Relaxed structures from a DFT study of an ordered monolayer of the amine C18H39N (R-NH2 → RNH2*, R = octadecyl) on bare monoclinic ZrO2(-111)

They can include metastable forms, forms that only their symmetry keeps from distorting, and reference structures, such as a clean host or a free molecule. Many lattices were held, and may come from another functional. Learned potentials proposed many of the starting structures, and made any amorphous part.

A slab (36 C, 78 H, 2 N, 24 O and 12 Zr atoms), relaxed in rev-vdW-DF2 with the first 12 atoms held:
152
Lattice="6.3199 3.705 0 -5.6504 3.705 0 0 0 54" pbc="T T F"
O -3.968 3.232 1
O 5.032 4.147 1.446
O -1.214 4.237 1.537
Zr -2.443 2.347 1.899
O 2.582 4.364 1.927
O 1.8 2.027 2.142
Zr 3.832 2.599 2.155
Zr 0.589 0.353 2.428
Zr 0.657 3.833 2.431
O 0.226 5.848 2.948
O -0.562 2.257 3.149
O -3.377 3.098 3.498
O 3.777 2.976 4.145
O 1.053 3.925 4.523
O 0.242 0.308 4.758
Zr -0.112 5.781 5.068
O -1.409 4.177 5.177
Zr -0.272 2.312 5.315
Zr -3.351 3.607 5.527
O -2.222 1.728 5.643
Zr 2.821 3.828 5.781
O 1.779 1.901 6.081
O 1.646 5.679 6.313
O 4.551 2.894 6.704
O -0.25 2.861 7.347
O -3.053 3.662 7.68
O 2.479 3.779 7.908
Zr 1.434 1.839 8.335
Zr 1.999 5.793 8.382
O 0.184 0.176 8.558
Zr 4.487 3.311 8.754
Zr -1.21 3.542 9.025
O 0.119 5.252 9.061
O -2.496 1.752 9.384
O -2.388 5.464 9.399
O 0.356 2.549 9.853
H 4.734 4.714 11.049
N 4.94 3.709 11.142
H -0.741 4.953 11.219
H 1.046 6.258 11.306
H 0.587 0.61 11.377
N -1.336 4.148 11.45
H -2.285 4.524 11.553
H 4.194 3.291 11.711
C 0.621 7.19 11.731
H 1.072 2.689 12.156
H 1.098 4.409 12.519
C -0.866 3.512 12.694
H -1.292 2.494 12.754
C 0.657 3.447 12.842
H 2.568 6.129 13.269
C 0.635 7.094 13.255
H -3.698 4.175 13.49
H -1.263 4.063 13.568
H 0.034 6.223 13.582
H -0.525 0.575 13.692
C -4.258 3.266 13.783
H 2.997 2.308 14.087
C 1.019 3.188 14.308
H 3.006 4.064 14.293
H 0.547 2.246 14.646
C 2.511 3.136 14.641
H 0.555 3.981 14.929
H -2.181 2.177 15.238
C -4.148 3.075 15.295
H -2.173 3.926 15.457
H 1.634 5.86 15.594
C -2.697 3.003 15.767
H -4.665 3.906 15.813
C 2.741 2.96 16.146
H -0.94 5.761 16.059
H 4.732 3.811 16.24
H 2.222 2.042 16.485
C 4.207 2.896 16.576
H 2.243 3.792 16.681
H -0.546 1.935 17.143
C -2.514 2.826 17.271
H -0.531 3.689 17.316
H 3.295 5.61 17.608
C -1.04 2.773 17.673
H -3.013 3.659 17.805
H 0.694 5.538 18.034
C 4.377 2.737 18.09
H 0.713 7.294 18.203
H -1.801 5.528 18.424
C 0.186 6.382 18.544
H 3.868 3.576 18.604
H 1.15 1.729 19.05
C -0.819 2.624 19.176
H 1.167 3.486 19.209
H -1.328 1.709 19.535
C 0.656 2.573 19.572
H -1.311 3.464 19.704
H 2.325 5.331 19.997
H -3.976 3.384 20.145
C 0.357 6.234 20.057
H -0.166 5.321 20.401
C 1.821 6.18 20.5
H 5.5 3.371 20.568
H -2.817 5.24 20.985
C 0.866 2.434 21.078
H 2.852 3.293 21.132
H 0.351 1.523 21.438
C 2.335 2.384 21.494
H 0.368 3.278 21.595
H 3.973 5.15 21.945
C 2.005 6.052 22.013
H -2.327 3.203 22.084
C -2.848 2.296 22.446
H 1.484 5.144 22.373
H -4.816 3.196 22.518
H -1.161 5.047 22.93
C 2.528 2.254 23.005
H 4.518 3.1 23.064
H 2.003 1.349 23.366
C -1.657 5.902 23.431
H 2.031 3.106 23.51
H -0.699 1.262 23.9
C -2.662 2.174 23.959
H -0.671 3.021 24.027
H 3.132 4.976 24.322
C -1.197 2.119 24.395
H -3.161 3.028 24.458
H 0.491 4.866 24.862
C -1.466 5.784 24.943
H 0.526 6.625 24.977
H -1.991 4.883 25.312
H 3.692 2.936 25.442
C 0.003 5.727 25.36
H 0.942 1.074 25.853
C -1.011 2.007 25.909
H 0.99 2.833 25.958
H -1.542 1.109 26.28
C 0.455 1.942 26.338
H -1.5 2.868 26.404
H -4.103 2.737 26.834
H 2.16 4.684 26.766
C 0.219 5.625 26.87
H -0.303 4.732 27.261
C 1.698 5.563 27.256
H -0.255 6.492 27.37
H -3.057 4.566 27.835
C 0.645 1.846 27.853
H 2.681 2.632 27.928
H 0.093 0.967 28.232
C 2.112 1.753 28.271
H 0.175 2.724 28.333
C 1.941 5.498 28.762
H 3.016 5.445 28.996
H 1.458 4.613 29.207
H 1.533 6.387 29.269
H 2.221 1.69 29.365

A slab (36 C, 78 H, 2 N, 24 O and 12 Zr atoms), relaxed in rev-vdW-DF2 with the first 12 atoms held:
152
Lattice="6.3199 3.705 0 -5.6504 3.705 0 0 0 54" pbc="T T F"
O -3.968 3.232 1
O 5.032 4.147 1.446
O -1.214 4.237 1.537
Zr -2.443 2.347 1.899
O 2.582 4.364 1.926
O 1.8 2.027 2.142
Zr 3.832 2.599 2.155
Zr 0.589 0.353 2.428
Zr 0.657 3.833 2.431
O 0.226 5.848 2.948
O -0.562 2.257 3.149
O -3.377 3.098 3.498
O 3.775 2.966 4.14
O 1.045 3.926 4.521
O 0.239 0.304 4.754
Zr -0.107 5.778 5.054
O -1.406 4.172 5.199
Zr -0.277 2.304 5.331
Zr -3.356 3.601 5.537
O -2.229 1.721 5.641
Zr 2.792 3.836 5.761
O 1.785 1.886 6.078
O 1.639 5.695 6.327
O 4.542 2.905 6.672
O -0.245 2.839 7.358
O -3.028 3.641 7.728
O 2.44 3.772 7.854
Zr 1.436 1.847 8.359
Zr 2.045 5.767 8.422
O 0.203 0.172 8.545
Zr 4.5 3.337 8.641
Zr -1.186 3.607 9.039
O 0.152 5.269 9.112
O -2.407 1.585 9.307
O -2.336 5.513 9.358
O 0.388 2.586 9.884
H 0.476 0.608 11.009
H 0.688 6.417 11.048
H -2.952 3.381 11.339
N -1.915 3.435 11.293
N -4.978 3.396 11.441
H -1.561 2.487 11.457
H 3.906 2.79 11.923
H 2.453 1.825 12.032
H -0.324 4.588 12.025
C -1.37 4.366 12.304
C -2.196 5.654 12.48
C -5.052 3.451 12.913
H 0.206 1.854 13.001
H -1.252 0.847 13.055
H -4.027 3.516 13.335
H -1.329 3.854 13.281
H 0.854 6.202 13.285
C -0.216 0.928 13.439
H 1.517 3.479 13.835
H 2.994 4.443 13.825
C 3.331 2.3 13.965
C 2.524 3.556 14.291
H -1.306 6.104 14.403
H -2.777 5.145 14.492
C -0.242 1.045 14.965
H -2.009 2.291 14.999
H -0.487 3.186 15.039
H 0.795 1.07 15.353
C -0.993 2.289 15.442
H 5.614 3.846 15.401
C 2.398 3.761 15.803
H 0.615 4.994 15.78
H 2.124 5.91 15.797
H 1.912 2.872 16.248
H 3.412 3.795 16.247
C 1.631 5.014 16.222
H -2.884 3.681 16.901
H -1.372 4.589 16.907
C -1.113 2.44 16.957
H -1.62 1.555 17.385
H -0.102 2.457 17.41
C -1.873 3.708 17.353
C 1.523 5.161 17.741
H -5.072 3.602 17.765
H -0.259 6.39 17.765
H 1.035 4.261 18.162
H 2.541 5.178 18.177
C 0.763 6.408 18.192
H 1.86 1.43 18.793
H 3.362 2.354 18.776
C -2.005 3.912 18.862
C -2.777 5.18 19.238
H -2.503 3.032 19.311
H -0.996 3.948 19.317
H -0.274 1.29 19.727
H 4.542 4.075 19.739
C 0.675 6.554 19.712
H 0.195 5.655 20.142
H 1.698 6.577 20.136
C 5.566 4.097 20.161
C 2.756 1.689 20.748
H 0.962 2.902 20.701
H 2.46 3.835 20.676
C 1.98 2.95 21.136
H -3.377 4.51 21.207
H -1.879 5.44 21.189
C -0.838 0.551 21.68
H -2.614 1.787 21.681
H -1.105 2.699 21.674
H 0.185 0.575 22.103
C -1.594 1.808 22.113
H 4.998 3.364 22.12
C 1.876 3.151 22.649
H 0.096 4.386 22.624
H 1.605 5.3 22.611
H 1.391 2.266 23.103
H 2.895 3.185 23.081
C 1.115 4.414 23.058
C -1.691 1.98 23.628
H -3.463 3.222 23.61
H -1.951 4.13 23.603
C -2.445 3.244 24.046
H -0.672 2.001 24.062
H 4.136 4.799 24.071
C 1.016 4.595 24.574
H -0.752 5.844 24.568
H 0.763 6.745 24.56
H 0.522 3.709 25.016
H 2.036 4.611 25.006
C 0.267 5.859 25
H 1.335 0.968 25.531
H 2.85 1.87 25.53
C -2.547 3.425 25.56
H -3.043 2.541 26.004
H -1.529 3.445 25.996
C -3.299 4.691 25.972
H -0.75 0.772 26.508
H 4.056 3.577 26.509
C 0.172 6.031 26.517
C 5.073 3.59 26.945
H 1.191 6.047 26.948
H -0.323 5.145 26.957
H 0.465 2.439 27.467
H 1.992 3.338 27.479
C -3.411 4.876 27.486
C 1.488 2.443 27.876
H -3.914 3.995 27.925
H -2.397 4.891 27.926
H -1.6 2.228 28.496
C 4.969 3.762 28.463
H 3.19 5.031 28.482
H 4.469 2.877 28.896
H 5.986 3.776 28.897
C 4.219 5.029 28.877
H 1.411 2.557 28.969
H 4.155 5.121 29.973

A slab (36 C, 78 H, 2 N, 24 O and 12 Zr atoms), relaxed in rev-vdW-DF2 with the first 12 atoms held:
152
Lattice="6.3199 3.705 0 -5.6504 3.705 0 0 0 54" pbc="T T F"
O -3.968 3.232 1
O 5.032 4.147 1.446
O -1.214 4.237 1.537
Zr -2.443 2.347 1.899
O 2.582 4.364 1.927
O 1.8 2.027 2.142
Zr 3.832 2.599 2.155
Zr 0.589 0.353 2.428
Zr 0.657 3.833 2.431
O 0.226 5.848 2.948
O -0.562 2.257 3.149
O -3.377 3.098 3.498
O 3.777 2.968 4.146
O 1.049 3.924 4.523
O 0.239 0.305 4.751
Zr -0.118 5.783 5.071
O -1.407 4.176 5.185
Zr -0.272 2.306 5.316
Zr -3.352 3.608 5.522
O -2.224 1.726 5.643
Zr 2.819 3.822 5.777
O 1.777 1.891 6.075
O 1.651 5.686 6.298
O 4.549 2.898 6.719
O -0.247 2.848 7.347
O -3.039 3.677 7.698
O 2.436 3.758 7.878
Zr 1.421 1.844 8.344
Zr 1.998 5.775 8.354
O 0.195 0.166 8.526
Zr 4.463 3.359 8.772
Zr -1.213 3.611 8.997
O 0.14 5.24 9.092
O -2.497 1.669 9.294
O -2.38 5.508 9.41
O 0.314 2.536 9.88
H -0.349 0.93 10.701
H 0.493 6.707 10.973
N 5.485 3.782 11.061
N -1.968 3.506 11.265
H -2.924 3.881 11.284
H -2.015 2.5 11.443
H -1.19 5.28 11.956
H -0.086 3.892 12.064
C -1.127 4.22 12.235
H 3.164 4.933 12.342
H 3.101 3.181 12.355
C 5.124 3.967 12.489
C 3.624 4.042 12.809
H -0.699 1.173 12.877
H -0.1 6.839 13.077
H -3.606 3.416 13.501
H 2.274 1.463 13.562
C -1.528 4.027 13.698
H -1.219 3.021 14.042
C -3.017 4.213 13.995
H 1.343 3.45 14.35
C 3.416 4.079 14.328
H -0.946 4.742 14.307
H 1.565 5.202 14.377
H 3.823 3.147 14.767
C 1.967 4.253 14.786
H 4.027 4.896 14.759
H 0.491 1.589 15.445
H -5.364 3.54 15.406
C -3.298 4.188 15.496
C 0.882 0.644 15.872
H -2.917 3.238 15.92
H -2.709 4.986 15.987
C 1.82 4.25 16.313
H -0.25 3.622 16.372
H -0.029 5.372 16.403
H 2.229 3.302 16.714
H 2.452 5.051 16.742
C 0.38 4.423 16.801
H 4.915 3.706 17.345
C 0.664 0.637 17.384
H -1.19 1.752 17.391
C -0.794 0.803 17.803
H 1.271 1.441 17.843
H -4.591 3.396 17.804
H -1.848 3.78 18.319
C 0.221 4.416 18.324
H -1.635 5.531 18.363
H 0.625 3.469 18.733
C -1.234 4.582 18.772
H 0.838 5.221 18.767
C -0.985 0.789 19.319
H -2.831 1.916 19.347
H 3.263 3.871 19.295
H 5.73 3.543 19.728
H -0.367 1.588 19.773
C 3.881 4.667 19.753
H 2.372 1.986 20.304
H -3.499 3.94 20.255
C -1.427 4.569 20.289
H -1.034 3.619 20.702
C -2.887 4.74 20.715
H -0.815 5.37 20.747
H 1.62 4.032 21.245
C 3.694 4.649 21.269
H 1.851 5.781 21.293
H -2.005 1.739 21.726
H 4.084 3.696 21.676
C 2.24 4.828 21.702
H 0.486 0.397 22.198
H 0.713 2.147 22.242
C -3.089 4.725 22.231
H -2.701 3.773 22.643
C 1.102 1.196 22.655
H -2.475 5.522 22.692
H -0.027 4.194 23.187
C 2.047 4.812 23.218
H 0.203 5.943 23.233
H 2.435 3.858 23.626
C 0.591 4.991 23.645
H 2.667 5.607 23.677
C 0.905 1.186 24.172
H -0.943 2.313 24.192
H 5.151 4.268 24.153
C -0.551 1.362 24.605
H 1.522 1.984 24.626
H -4.353 3.94 24.584
H -1.679 4.351 25.112
C 0.389 4.979 25.161
H -1.459 6.101 25.151
H 0.779 4.029 25.575
C -1.072 5.152 25.574
H 1.002 5.778 25.62
C -0.742 1.353 26.123
H -2.597 2.47 26.139
H 3.508 4.424 26.108
H -0.347 0.405 26.536
C -2.199 1.524 26.556
H -0.128 2.155 26.576
H 2.498 2.546 27.024
H -3.357 4.501 27.005
C -1.298 5.147 27.087
H -0.911 4.202 27.514
C -2.769 5.313 27.47
H -0.7 5.953 27.554
H 1.852 4.558 28.106
C 3.931 5.226 28.074
H 2.044 6.324 28.119
H -1.782 2.332 28.518
H 4.341 4.286 28.487
C 2.471 5.381 28.499
C 2.637 1.622 28.978
H 1.566 1.739 29.213
H -2.671 4.39 29.445
H 3.178 2.45 29.462
H 2.364 5.384 29.595

A slab (18 C, 39 H, 1 N, 24 O and 12 Zr atoms), relaxed in rev-vdW-DF2 with the first 12 atoms held:
94
Lattice="6.3199 3.705 0 -5.6504 3.705 0 0 0 54" pbc="T T F"
O -3.968 3.232 1
O 5.032 4.147 1.446
O -1.214 4.237 1.537
Zr -2.443 2.347 1.899
O 2.582 4.364 1.927
O 1.8 2.027 2.142
Zr 3.832 2.599 2.155
Zr 0.589 0.353 2.428
Zr 0.657 3.833 2.431
O 0.226 5.848 2.948
O -0.562 2.257 3.149
O -3.377 3.098 3.498
O 3.756 2.938 4.149
O 1.036 3.904 4.52
O 0.247 0.3 4.742
Zr -0.11 5.767 5.064
Zr -0.272 2.279 5.304
O -1.392 4.169 5.295
Zr -3.371 3.576 5.54
O -2.243 1.722 5.578
Zr 2.784 3.839 5.787
O 1.788 1.872 6.121
O 1.64 5.676 6.321
O 4.577 3.014 6.652
O -0.28 2.635 7.365
O -3.098 3.608 7.733
O 2.452 3.726 7.914
Zr 1.431 1.794 8.425
Zr 2.037 5.726 8.529
Zr 4.52 3.262 8.642
O 0.025 5.17 8.642
Zr -1.205 3.511 8.913
O -5.411 3.82 8.869
O -2.301 1.598 9.281
O -2.345 5.447 9.452
O 0.372 2.73 9.897
H 1.08 4.36 10.809
N 1.735 5.164 10.851
H -3.58 3.902 10.958
H 2.647 4.788 11.137
H 0.442 6.736 11.417
C 1.337 6.22 11.81
H 2.996 2.267 11.921
C -3.834 3.505 11.958
H -2.937 2.959 12.313
H 0.683 1.559 12.49
H 1.065 5.79 12.794
C 1.55 0.99 12.875
C 2.772 1.91 12.945
H 4.054 4.392 12.907
H -1.995 5.024 13.261
H 1.717 3.688 13.583
H -1.205 2.794 13.912
C 2.606 3.101 13.885
C 3.835 4.012 13.927
H -4.367 4.342 13.892
H 4.723 3.415 14.213
H 2.79 5.781 14.614
C -1.414 2.41 14.93
H 2.389 2.738 14.91
H -0.195 4.923 14.907
C 3.687 5.192 14.888
H -0.519 1.826 15.218
H -2.491 4.158 15.619
C -1.583 3.586 15.893
C -0.38 4.53 15.927
H 3.489 4.805 15.907
H 0.818 7.059 15.916
H 0.529 3.959 16.198
H 4.188 2.564 16.63
H 1.164 1.769 16.941
H -1.77 3.197 16.914
C -0.552 5.699 16.897
C 0.649 6.646 16.93
H 1.563 6.072 17.175
H -1.1 0.953 17.686
C -0.179 0.386 17.925
H -0.733 5.304 17.916
C 1.013 1.342 17.953
H 2.207 3.847 17.969
H -3.715 4.48 18.182
H -0.069 3.046 18.738
H 5.983 3.676 18.94
H -3.097 2.282 18.958
C 0.856 2.48 18.963
C 2.045 3.441 18.987
H 2.966 2.88 19.238
H 0.946 5.151 19.72
H 0.712 2.051 19.974
C 1.874 4.602 19.968
C 3.059 5.568 19.965
H 3.989 5.058 20.264
H -3.42 2.707 20.656
H 1.725 4.198 20.987

A slab (18 C, 39 H, 1 N, 24 O and 12 Zr atoms), relaxed in rev-vdW-DF2 with the first 12 atoms held:
94
Lattice="6.3199 3.705 0 -5.6504 3.705 0 0 0 54" pbc="T T F"
O -3.968 3.232 1
O 5.032 4.147 1.446
O -1.214 4.237 1.537
Zr -2.443 2.347 1.899
O 2.582 4.364 1.927
O 1.8 2.027 2.142
Zr 3.832 2.599 2.155
Zr 0.589 0.353 2.428
Zr 0.657 3.833 2.431
O 0.226 5.848 2.948
O -0.562 2.257 3.149
O -3.377 3.098 3.498
O 3.775 2.979 4.149
O 1.052 3.922 4.522
O 0.243 0.308 4.754
Zr -0.119 5.779 5.077
O -1.414 4.178 5.168
Zr -0.271 2.308 5.298
Zr -3.358 3.612 5.521
O -2.217 1.732 5.659
Zr 2.824 3.822 5.794
O 1.768 1.903 6.097
O 1.654 5.675 6.308
O 4.537 2.887 6.713
O -0.225 2.908 7.322
O -3.049 3.687 7.667
O 2.471 3.77 7.934
Zr 1.429 1.857 8.37
Zr 2.003 5.803 8.375
O 0.184 0.203 8.48
Zr 4.488 3.326 8.793
Zr -1.22 3.585 8.918
O 0.114 5.259 8.994
O -2.475 1.761 9.332
O -2.383 5.443 9.451
O 0.264 2.582 9.869
H -0.68 1.093 10.784
H 1.539 6.616 10.817
N 5.318 3.834 11.01
H 1.825 4.141 11.361
H -0.416 5.006 11.617
C 0.791 6.794 11.613
H 4.547 3.922 11.684
C 0.373 5.469 12.236
H 2.477 1.816 12.301
H -5.004 3.711 12.359
C 1.545 4.496 12.371
H 2.424 5.027 12.789
H 0.296 2.809 12.866
C 1.216 3.292 13.249
H -0.075 5.661 13.229
C 2.337 2.256 13.309
H -2.485 3.313 13.282
H 3.292 2.76 13.562
H 1.058 0.74 14.181
H 0.982 3.641 14.274
C -2.557 3.722 14.311
H 4.598 4.764 14.313
C -3.577 4.86 14.337
H -1.552 4.121 14.546
H 2.432 5.876 15.027
C -1.858 1.478 15.332
C -2.898 2.596 15.287
H 2.051 1.602 15.35
H -0.354 6.229 15.362
H -0.875 1.901 15.616
H 3.115 3.627 16.004
H -3.013 3.021 16.304
C 4.092 4.058 16.299
H 0.311 3.993 16.389
C -0.512 6.652 16.374
H 0.463 7.085 16.673
H -1.86 5.093 17.038
H 3.938 4.483 17.311
C -0.885 5.524 17.337
H 1.013 1.775 17.402
C 0.163 4.414 17.404
H 1.14 4.845 17.695
H -1.169 2.84 18.066
H -3.959 3.248 18.342
C 0.864 2.184 18.421
C -0.199 3.281 18.366
H -1.04 5.945 18.35
H 1.835 2.63 18.712
H -0.454 0.604 19.1
C 0.528 1.037 19.375
C -4.062 3.639 19.372
H -0.354 3.695 19.381
H -3.081 4.079 19.627
H 0.974 5.73 20.087
H 2.714 5.402 20.271
C 1.947 6.192 20.325
H 0.41 1.434 20.402
H 1.9 6.542 21.369

A slab (18 C, 39 H, 1 N, 24 O and 12 Zr atoms), relaxed in rev-vdW-DF2 with the first 12 atoms held:
94
Lattice="6.3199 3.705 0 -5.6504 3.705 0 0 0 54" pbc="T T F"
O -3.968 3.232 1
O 5.032 4.147 1.446
O -1.214 4.237 1.537
Zr -2.443 2.347 1.899
O 2.582 4.364 1.927
O 1.8 2.027 2.142
Zr 3.832 2.599 2.155
Zr 0.589 0.353 2.428
Zr 0.657 3.833 2.431
O 0.226 5.848 2.948
O -0.562 2.257 3.149
O -3.377 3.098 3.498
O 3.775 2.98 4.15
O 1.053 3.923 4.523
O 0.241 0.306 4.755
Zr -0.119 5.779 5.076
O -1.415 4.178 5.17
Zr -0.273 2.307 5.296
Zr -3.358 3.612 5.523
O -2.219 1.731 5.659
Zr 2.824 3.819 5.797
O 1.766 1.904 6.096
O 1.648 5.674 6.315
O 4.544 2.888 6.716
O -0.229 2.902 7.321
O -3.066 3.686 7.662
O 2.471 3.769 7.937
Zr 1.421 1.854 8.378
Zr 2.001 5.802 8.379
O 0.184 0.197 8.557
Zr 4.478 3.33 8.796
Zr -1.218 3.583 8.919
O 0.123 5.262 9.039
O -2.471 1.772 9.323
O -2.383 5.435 9.437
O 0.271 2.596 9.863
H 2.395 3.721 11.023
H -0.971 0.968 11.098
N 5.122 3.666 11.076
H 0.359 6.869 11.191
H 0.053 3.732 11.981
C 2.799 3.873 12.038
H -1.556 5.866 12.078
C 4.19 3.257 12.151
H 2.847 4.965 12.216
H 1.805 2.12 12.778
H -2.382 3.353 12.927
C 1.85 3.198 13.028
C 0.429 3.757 13.02
H 4.616 3.489 13.146
H 0.44 4.816 13.34
H -0.473 1.89 13.62
C -0.5 2.955 13.93
C -1.952 3.432 13.947
H 1.594 6.658 13.969
H 2.266 3.262 14.054
H -1.987 4.506 14.209
H 3.562 5.27 14.693
C -2.813 2.645 14.934
H -0.105 2.975 14.966
C -4.277 3.077 14.976
H -0.693 6.228 15.037
H -4.339 4.16 15.2
H 1.313 4.916 15.798
H -2.378 2.748 15.948
C 1.223 6.001 16.005
C -0.254 6.39 16.039
H 2.679 2.126 16.057
H 5.304 3.77 16.239
H -0.983 4.528 16.869
H 1.665 6.155 17.008
H 0.366 1.768 17.062
C 3.099 2.304 17.067
C -1.075 5.613 17.069
H 3.012 3.394 17.24
H -3.312 4.173 17.925
H -1.95 1.508 18.073
C 2.253 1.558 18.098
C 0.78 1.965 18.071
H -0.65 5.773 18.079
H 0.698 3.058 18.224
H 0 0.151 18.957
H 2.025 4.841 19.027
C -0.073 1.244 19.115
C -1.542 1.663 19.092
H 2.664 1.737 19.111
H -1.616 2.751 19.288
H 4.011 3.524 19.915
C 2.437 5.01 20.037
H 0.346 1.434 20.122
C 3.911 4.61 20.099
H 2.305 6.079 20.272
H 1.823 4.432 20.746
H 4.302 4.784 21.119
